Relaxed structures: amorphous B68H27N5 at 1.881 g/cm³

A learned potential made each cell by melting and quenching, and DFT then relaxed it at 0 K.

A cell of the glass, at a fixed density (B83H33N6), relaxed in r2SCAN+rVV10:
122
Lattice="9.6392 0 0 0 9.6392 0 0 0 9.6392" pbc="T T T"
B 8.991 9.488 0.049
B 8.099 8.048 0.123
B 4.808 8.147 0.173
B 5.314 0.338 0.381
B 1.003 9.065 0.44
B 8.083 2.628 0.505
B 5.531 4.764 0.482
H 1.307 7.932 0.522
B 3.838 4.454 0.618
B 2.154 2.026 0.687
B 6.359 8.633 0.739
B 7.149 5.021 0.788
B 8.039 0.985 0.919
B 0.249 3.176 0.92
B 6.511 3.314 0.896
B 8.932 5.423 0.857
H 4.152 7.504 0.935
B 3.609 2.754 1.115
B 5.287 2.026 1.237
N 0.346 4.574 1.3
B 8.928 7.059 1.279
H 1.26 4.992 1.39
B 1.773 0.52 1.59
B 6.525 0.582 1.602
B 7.298 7.571 1.578
B 9.594 0.383 1.734
B 8.879 2.116 1.934
B 4.648 5.209 1.903
B 7.752 6.012 2.027
H 0.175 7.397 1.966
B 0.922 1.921 2.069
H 4.254 6.409 2.25
B 3.443 4.049 2.321
H 2.499 0.08 2.441
B 6.104 2.864 2.615
H 9.264 9.316 2.633
B 4.402 2.69 2.723
H 2.392 4.29 2.806
B 6.658 6.919 3.019
H 1.304 2.29 3.145
B 5.207 6.109 3.13
B 7.83 2.451 3.222
H 2.024 6.871 3.205
B 6.571 1.24 3.276
B 5.063 4.251 3.316
H 4.716 8.773 3.55
H 9.156 6.213 3.563
H 1.053 8.105 3.594
H 3.656 1.881 3.724
B 7.992 6.046 3.763
N 1.787 7.501 3.97
H 9.202 3.723 4.209
H 0.268 0.489 4.308
N 8.257 3.389 4.413
H 3.461 8.126 4.392
H 3.184 5.496 4.496
B 4.365 5.539 4.493
N 4.481 8.401 4.481
B 7.361 4.605 4.613
B 7.261 7.476 4.618
B 7.501 0.946 4.669
H 1.333 6.915 4.671
B 5.342 7.11 4.663
B 5.754 1.254 4.82
B 4.125 1.634 4.924
H 1.719 9.551 5.026
B 5.532 4.295 5.089
B 7.791 8.998 5.245
B 9.197 0.521 5.264
B 7.931 6.043 5.436
B 4.738 9.612 5.439
B 8.281 2.288 5.485
H 0.864 2.781 5.811
B 5.26 2.772 5.755
B 6.428 0.195 6.03
B 5.071 5.796 5.985
H 8.963 6.094 5.995
N 1.979 9.611 6.013
B 6.632 5.1 6.135
B 6.489 6.821 6.073
B 3.29 0.719 6.181
B 6.731 1.921 6.164
H 2.837 3.415 6.2
B 0.096 1.986 6.263
B 3.628 2.539 6.328
H 2.123 8.638 6.295
H 0.005 7.797 6.442
B 9.05 8.826 6.495
B 0.65 0.396 6.748
H 9.327 4.438 6.94
H 4.338 5.78 6.918
B 7.442 8.931 7.03
H 4.497 8.134 7.133
B 8.109 2.451 7.246
B 4.375 9.518 7.277
N 6.76 7.605 7.403
B 4.857 2.481 7.607
B 6.928 0.932 7.666
B 3.479 1.491 7.712
B 7.021 4.71 7.658
B 8.549 4.058 7.76
B 0.387 1.742 7.976
H 3.037 7.282 8.16
B 5.182 0.906 8.329
H 4.967 3.569 8.258
B 3.999 7.979 8.277
H 1.665 4.036 8.533
B 7.499 6.914 8.533
B 5.72 7.248 8.532
B 0.777 0.204 8.561
B 2.065 1.626 8.602
H 0.43 6.835 8.579
B 8.322 1.366 8.847
B 1.214 3.016 8.948
B 9.154 2.977 8.875
B 8.05 5.264 8.904
B 6.346 5.672 8.977
B 9.068 6.675 9.191
B 3.886 9.455 9.197
B 2.361 0.343 9.636
B 4.952 3.245 9.621
H 3.1 5.115 9.604

A cell of the glass, at a fixed density (B83H33N6), relaxed in r2SCAN+rVV10:
122
Lattice="9.6392 0 0 0 9.6392 0 0 0 9.6392" pbc="T T T"
H 1.621 6.356 0.113
H 1.382 8.274 0.053
B 2.527 0.921 0.212
B 5.828 8.038 0.242
B 2.794 6.409 0.269
H 9.108 8.757 0.333
B 7.518 0.189 0.358
B 1.343 2.33 0.38
B 7.257 2.733 0.427
B 6.722 6.483 0.428
B 0.593 0.796 0.524
B 3.639 4.977 0.574
B 6.178 3.938 0.74
B 5.648 2.183 0.85
B 1.661 9.153 0.787
H 8.718 4.764 1.067
B 7.024 1.338 1.466
B 2.832 2.191 1.47
B 3.426 7.542 1.485
B 3.417 9.396 1.486
B 3.154 3.835 1.639
B 7.845 4.131 1.57
B 6.723 7.674 1.637
B 4.861 4.526 1.703
B 0.306 1.944 1.77
B 6.509 5.302 1.801
B 8.337 2.449 1.886
B 1.557 3.162 1.891
B 4.92 8.342 1.879
B 4.52 2.775 2.046
B 0.734 0.248 2.199
B 2.153 8.595 2.253
B 5.58 1.495 2.478
B 1.223 4.705 2.465
B 4.586 0.201 2.797
B 1.03 6.237 2.755
B 1.756 1.703 2.867
B 4.408 6.945 2.918
B 2.546 7.062 2.939
B 7.801 8.106 2.87
B 2.817 0.352 3.035
B 5.307 5.503 3.028
B 7.212 1.718 3.238
B 9.27 9.086 3.204
B 8.277 3.389 3.316
B 4.3 4.016 3.337
B 9.356 7.221 3.346
B 7.06 5.168 3.54
B 5.113 8.411 3.753
B 7.718 0.118 3.856
B 2.35 8.521 3.916
B 5.452 2.622 3.97
B 7.742 6.702 4.005
B 1.339 4.372 4.13
B 1.701 2.531 4.321
B 6.727 8.286 4.287
B 0.017 3.382 4.375
B 7.049 3.418 4.437
B 5.674 4.418 4.374
B 3.68 7.578 4.354
B 3.771 9.451 4.371
B 2.978 3.944 4.461
B 0.379 8.329 4.567
B 9.138 0.179 4.876
B 9.096 6.908 5.039
H 1.577 8.46 4.964
B 0.238 1.709 5.238
B 2.288 5.258 5.362
B 4.768 2.184 5.496
H 5.397 4.766 5.468
B 7.579 9.221 5.542
B 3.078 2.555 5.581
B 0.466 4.713 5.633
B 3.029 6.745 5.587
B 7.56 7.452 5.639
H 9.377 5.811 5.749
B 3.454 0.76 5.805
H 7.452 1.921 5.76
B 1.797 1.649 5.938
N 7.542 2.939 5.908
B 9.062 3.049 5.965
B 9.065 8.372 6.036
H 2.159 0.419 6.092
B 3.206 4.151 6.261
H 6.97 0.196 6.379
H 7.055 6.844 6.522
H 2.883 7.274 6.661
H 3.854 0.465 6.894
B 0.474 2.091 6.93
N 5.442 2.262 6.93
H 4.168 4.524 6.855
B 1.723 4.758 6.934
H 5.712 1.295 7.16
B 2.098 2.99 7.155
B 6.707 3.179 7.209
B 0.385 3.829 7.221
H 6.44 4.324 7.404
N 0.032 8.307 7.401
H 1.045 8.412 7.421
H 4.7 2.468 7.608
H 5.833 6.873 7.738
H 0.123 1.348 7.766
H 1.828 5.577 7.777
H 9.488 7.41 7.85
H 2.692 2.702 8.129
H 9.46 4.303 8.161
H 7.861 1.657 8.273
H 7.01 8.694 8.329
H 8.441 3.144 8.406
N 7.568 2.607 8.505
H 3.604 8.448 8.536
H 9.146 9.341 8.527
H 2.989 0.883 8.762
B 5.444 6.701 8.847
B 4.016 5.84 8.938
H 1.101 3.126 9.203
B 3.907 7.533 9.221
N 6.613 9.105 9.175
N 8.983 0.052 9.546
H 7.769 6.337 9.495
H 5.032 1.747 9.57
B 5.313 5.106 9.632

A cell of the glass, at a fixed density (B83H33N6), relaxed in r2SCAN+rVV10:
122
Lattice="9.6392 0 0 0 9.6392 0 0 0 9.6392" pbc="T T T"
B 0.303 8.408 0.141
B 7.772 2.729 0.205
H 4.994 6.033 0.158
B 7.426 4.553 0.341
B 9.565 1.932 0.382
B 6.614 7.899 0.588
B 8.793 5.596 0.695
B 6.303 0.916 0.787
B 0.012 0.249 0.917
H 1.703 5.223 0.873
B 7.609 9.348 1.011
B 9.544 7.074 1.124
B 3.422 8.394 1.104
H 5.298 3.313 1.151
B 4.267 0.321 1.283
B 7.84 7.039 1.439
B 0.718 5.511 1.469
H 2.997 3.66 1.641
B 6.973 2.198 1.729
B 8.763 2.789 1.696
B 5.056 8.221 1.689
H 3.637 5.933 1.781
B 0.779 8.498 1.772
B 7.553 5.365 1.864
N 5.739 3.112 2.053
B 9.071 4.41 2.061
B 0.26 1.472 2.168
B 3.682 7.058 2.151
H 6.096 4.039 2.333
B 7.018 0.512 2.406
B 8.752 9.582 2.382
B 3.583 1.272 2.537
B 3.061 2.946 2.593
B 0.804 6.891 2.612
B 2.228 7.98 2.589
B 8.883 7.818 2.678
B 8.273 1.604 2.962
B 1.816 1.78 3.035
B 4.684 2.596 3.02
B 7.585 6.68 3.104
B 5.721 9.32 3.128
B 0.457 5.211 3.244
B 4.964 7.484 3.213
B 8.324 5.156 3.526
B 4.736 1.01 3.847
H 5.731 5.348 3.936
B 9.21 6.64 3.929
B 3.277 7.361 3.934
B 2.064 3.264 4.039
B 6.173 6.629 4.009
B 2.926 0.675 4.073
H 8.294 1.998 4.069
N 1.262 4.462 4.149
H 4.034 4.727 4.198
B 2.264 8.742 4.155
B 3.868 3.567 4.289
H 6.493 2.863 4.43
H 2.904 6.327 4.364
B 5.363 2.569 4.541
H 1.207 8.703 4.715
B 1.791 1.731 4.841
N 7.752 4.672 4.888
B 4.884 7.764 4.908
B 5.342 9.392 4.86
H 8.346 9.43 4.875
H 1.202 4.8 5.1
B 6.385 5.179 5.067
H 0.777 1.331 5.298
B 3.559 8.968 5.261
B 5.211 1.288 5.576
B 2.741 2.982 5.632
B 9.175 6.501 5.622
H 3.426 5.352 5.672
B 3.252 1.316 5.838
H 8.133 2.09 5.816
B 6.139 6.841 5.758
B 4.37 2.619 6.033
B 8.022 9.328 6.014
B 8.496 4.99 6.096
H 0.279 7.484 6.203
B 6.369 0.283 6.433
H 0.375 3.338 6.42
H 2.279 3.732 6.423
B 5.481 5.35 6.488
N 3.94 5.619 6.507
B 4.662 6.928 6.577
B 7.226 7.786 6.591
N 3.158 0 6.665
B 7.792 1.327 6.657
B 8.871 8 6.758
H 2.173 9.432 6.852
H 0.622 0.557 7.039
H 4.67 3.116 7.06
B 9.161 0.231 7.318
H 3.463 5.305 7.345
B 9.525 3.417 7.497
N 8.326 4.382 7.508
H 5.869 5.01 7.544
H 6.342 3.04 7.804
B 5.727 9.367 7.871
B 7.497 3.099 8.022
B 8.036 7.122 8.037
B 4.816 7.816 7.964
B 3.995 9.331 7.977
H 1.699 2.097 8.171
B 8.693 1.891 8.32
B 9.248 8.396 8.318
B 6.456 7.882 8.498
H 0.71 3.809 8.594
B 8.113 5.47 8.609
H 0.932 8.264 8.645
B 0.719 2.526 8.686
H 2.569 7.22 8.666
H 4.754 1.987 8.96
H 6.816 5.229 9.043
B 3.453 7.952 9.011
B 8.651 0.149 9.111
B 6.893 9.41 9.21
B 4.832 0.838 9.278
H 2.23 0.594 9.475
B 3.237 9.625 9.54
B 5.109 7.196 9.595

A cell of the glass, at a fixed density (B83H33N6), relaxed in r2SCAN+rVV10:
122
Lattice="9.6392 0 0 0 9.6392 0 0 0 9.6392" pbc="T T T"
B 7.17 1.594 0.05
H 4.111 2.754 0.001
H 1.187 3.32 0.001
H 9.133 6.057 0.098
B 1.153 7.958 0.154
N 4.12 1.763 0.264
B 7.993 9.537 0.307
B 3.766 6.786 0.379
B 2.806 8.286 0.488
B 6.268 9.554 0.458
B 1.988 6.49 0.642
H 3.245 4.332 0.656
H 1.244 1.199 0.879
H 7.403 2.351 0.937
H 0.511 8.525 0.959
H 7.657 5.344 1.17
H 8.571 9.423 1.326
H 5.279 4.114 1.443
H 4.477 6.695 1.355
B 3.744 1.552 1.717
H 1.687 6.128 1.737
N 5.696 8.982 1.697
B 1.962 1.157 1.826
H 2.028 3.653 1.762
B 2.95 9.397 1.805
B 5.895 7.756 2.154
B 2.484 2.737 2.349
H 4.317 5.038 2.341
H 8.928 7.604 2.338
B 4.591 0.051 2.434
N 4.98 4.259 2.414
B 7.668 5.428 2.355
H 6.276 1.743 2.551
H 0.45 4.717 2.694
B 5.159 1.585 2.896
B 4.165 2.973 2.88
H 7.971 9.428 3.043
H 7.983 2.93 3.142
B 6.527 6.594 3.091
B 8.532 6.797 3.101
B 1.794 0.02 3.228
B 6.246 4.85 3.17
B 1.334 1.844 3.288
H 0.207 2.209 3.32
B 9.14 5.143 3.256
H 3.617 7.527 3.305
B 3.456 8.704 3.257
H 0.854 8.931 3.314
B 7.813 4.05 3.488
B 2.725 2.796 4.054
B 7.639 9.075 4.122
B 4.751 0.353 4.165
B 4.714 2.381 4.392
H 1.066 6.589 4.445
B 5.832 5.89 4.458
B 9.543 6.32 4.475
B 6.783 7.616 4.623
B 1.927 1.257 4.726
B 2.998 9.463 4.704
B 6.788 4.356 4.806
B 8.48 7.642 4.917
B 6.119 9.337 4.876
B 8.824 4.711 5.006
B 3.626 1.359 5.181
B 2.586 3.93 5.238
B 8.827 9.421 5.235
B 4.461 6.053 5.374
B 2.906 5.467 5.517
B 5.85 3.167 5.614
H 8.891 2.829 5.74
N 9.571 3.587 5.656
B 2.689 8.369 5.889
B 4.243 2.854 5.981
B 1.202 3.074 6.048
B 5.764 4.977 5.963
B 2.493 0.512 6.14
N 9.276 0.663 6.139
B 4.253 7.577 6.106
B 6.023 8.197 6.133
B 8.895 6.233 6.163
B 7.416 7.179 6.234
B 0.98 1.294 6.369
B 7.362 5.427 6.437
B 6.374 0.225 6.589
B 6.462 1.972 6.748
B 2.952 3.486 6.861
B 2.14 6.07 6.938
B 3.896 6.099 6.936
B 3.577 1.601 7.008
B 1.544 7.714 6.957
H 5.057 8.062 6.959
B 8.125 0.598 7.163
H 7.622 4.743 7.379
B 0.471 6.403 7.396
B 3.152 7.607 7.362
B 7.165 8.608 7.414
B 5.149 1.152 7.593
B 1.655 2.447 7.687
B 2.112 0.789 7.757
H 8.389 3.153 7.809
B 3.18 4.86 7.899
B 7.756 2.174 7.989
B 0.364 7.969 8.221
B 6.118 2.381 8.378
B 8.579 8.889 8.429
B 1.547 5.144 8.519
B 2.163 8.8 8.492
H 5.702 3.477 8.595
H 9.638 3.541 8.557
B 5.401 9.128 8.62
N 1.02 3.59 8.662
B 4.429 5.916 8.672
B 8.647 0.982 8.802
H 5.57 5.592 8.76
B 4.031 8.068 8.848
H 0.089 1.371 9.048
B 7.066 8.317 9.142
B 0.456 6.457 9.171
B 5.399 1.136 9.31
H 3.341 1.37 9.351
B 3.104 5.23 9.552
H 6.957 7.205 9.561

A cell of the glass, at a fixed density (B83H33N6), relaxed in r2SCAN+rVV10:
122
Lattice="9.6392 0 0 0 9.6392 0 0 0 9.6392" pbc="T T T"
B 5.373 7.057 0.01
B 8.848 2.881 0.095
B 0.609 5.394 0.07
H 2.175 0.846 0.235
B 1.93 4.242 0.22
B 4.666 5.261 0.166
B 7.196 7.026 0.206
B 2.103 6.033 0.318
H 4.968 8.391 0.433
H 0.03 0.281 0.503
B 5.923 1.324 0.538
B 7.611 1.835 0.761
B 8.569 0.332 0.938
B 0.37 3.898 0.932
B 6.071 4.367 0.889
H 0.482 7.825 0.898
B 5.862 9.269 0.928
B 7.578 5.385 0.972
B 7.441 8.547 0.99
B 3.318 5.158 1.224
B 6.029 6.135 1.195
B 0.851 6.77 1.282
H 3.177 7.945 1.287
B 9.21 5.386 1.421
B 2.695 6.911 1.625
H 3.958 0.705 1.993
B 6.54 2.205 1.968
H 2.111 2.393 1.96
B 1.852 3.555 2.01
B 5.151 0.747 2.104
B 6.555 5.097 2.375
B 8.312 9.086 2.408
B 8.32 1.231 2.493
B 5.665 3.65 2.502
B 6.427 8.836 2.592
H 9.324 1.774 2.811
B 0.213 4.373 2.793
B 3.535 6.028 2.816
B 0.005 6.225 2.777
B 5.368 6.459 2.833
H 9.292 8.571 2.804
B 3.248 4.368 3.031
H 8.696 6.824 3.127
B 5.476 2.106 3.236
B 1.737 6.87 3.156
N 5.67 7.762 3.221
H 8.94 3.76 3.262
H 1.742 7.973 3.606
B 7.505 0.14 3.704
H 2.357 1.234 3.656
B 7.095 1.766 3.714
B 1.735 4.058 3.847
B 5.816 0.595 3.886
B 4.591 3.552 3.885
B 6.154 4.59 3.918
H 5.057 8.178 3.925
B 0.824 5.573 4.041
B 4.772 5.488 4.235
B 2.496 5.572 4.182
H 7.407 6.965 4.511
H 7.991 9.439 4.732
B 2.58 1.541 4.781
N 7.65 2.557 4.881
B 7.355 4.061 4.942
N 5.062 0.066 5.007
H 8.654 2.377 5.006
B 3.855 2.643 5.268
B 2.065 3.131 5.274
H 0.243 8.426 5.257
B 9.617 5.882 5.441
H 4.795 7.217 5.415
B 8.029 6.703 5.477
B 3.976 0.884 5.594
H 0.112 1.417 5.634
N 4.604 6.221 5.6
H 2.111 8.81 5.58
H 7.193 2.137 5.704
B 3.072 6.078 5.671
H 5.652 9.26 5.708
B 9.496 7.544 5.943
B 2.39 0.247 5.98
B 1.198 1.731 6.028
B 8.236 5.007 5.956
H 7.525 8.888 6.704
B 4.491 2.021 6.811
B 1.384 3.506 6.829
H 6.482 3.507 6.765
N 2.335 6.496 6.824
B 8.047 7.833 6.819
B 0.119 4.778 6.86
B 5.439 5.913 6.936
B 7.154 6.179 6.904
B 0.837 6.407 6.856
H 5.68 1.909 6.959
B 3.454 3.524 7.101
B 3.502 0.563 7.393
B 1.759 0.732 7.371
H 8.653 2.689 7.638
B 6.386 4.375 7.551
B 9.511 7.607 7.725
H 5.924 8.352 7.744
B 8.181 5.034 7.799
B 0.984 2.145 7.905
B 4.613 4.682 7.857
H 4.041 9.272 7.906
B 3.005 6.681 8.026
B 6.087 7.231 8.069
B 3.684 2.153 8.289
N 9.181 2.179 8.348
B 9.598 5.886 8.288
B 8.045 6.777 8.303
H 0.419 8.498 8.327
H 7.226 0.198 8.383
H 8.778 1.238 8.354
B 4.541 6.372 8.366
B 2.242 3.176 8.516
B 2.22 1.414 8.834
B 5.597 3.851 9.031
H 2.231 6.969 9.014
B 4.981 2.277 9.24
B 7.288 4.158 9.187
B 7.135 0.291 9.562
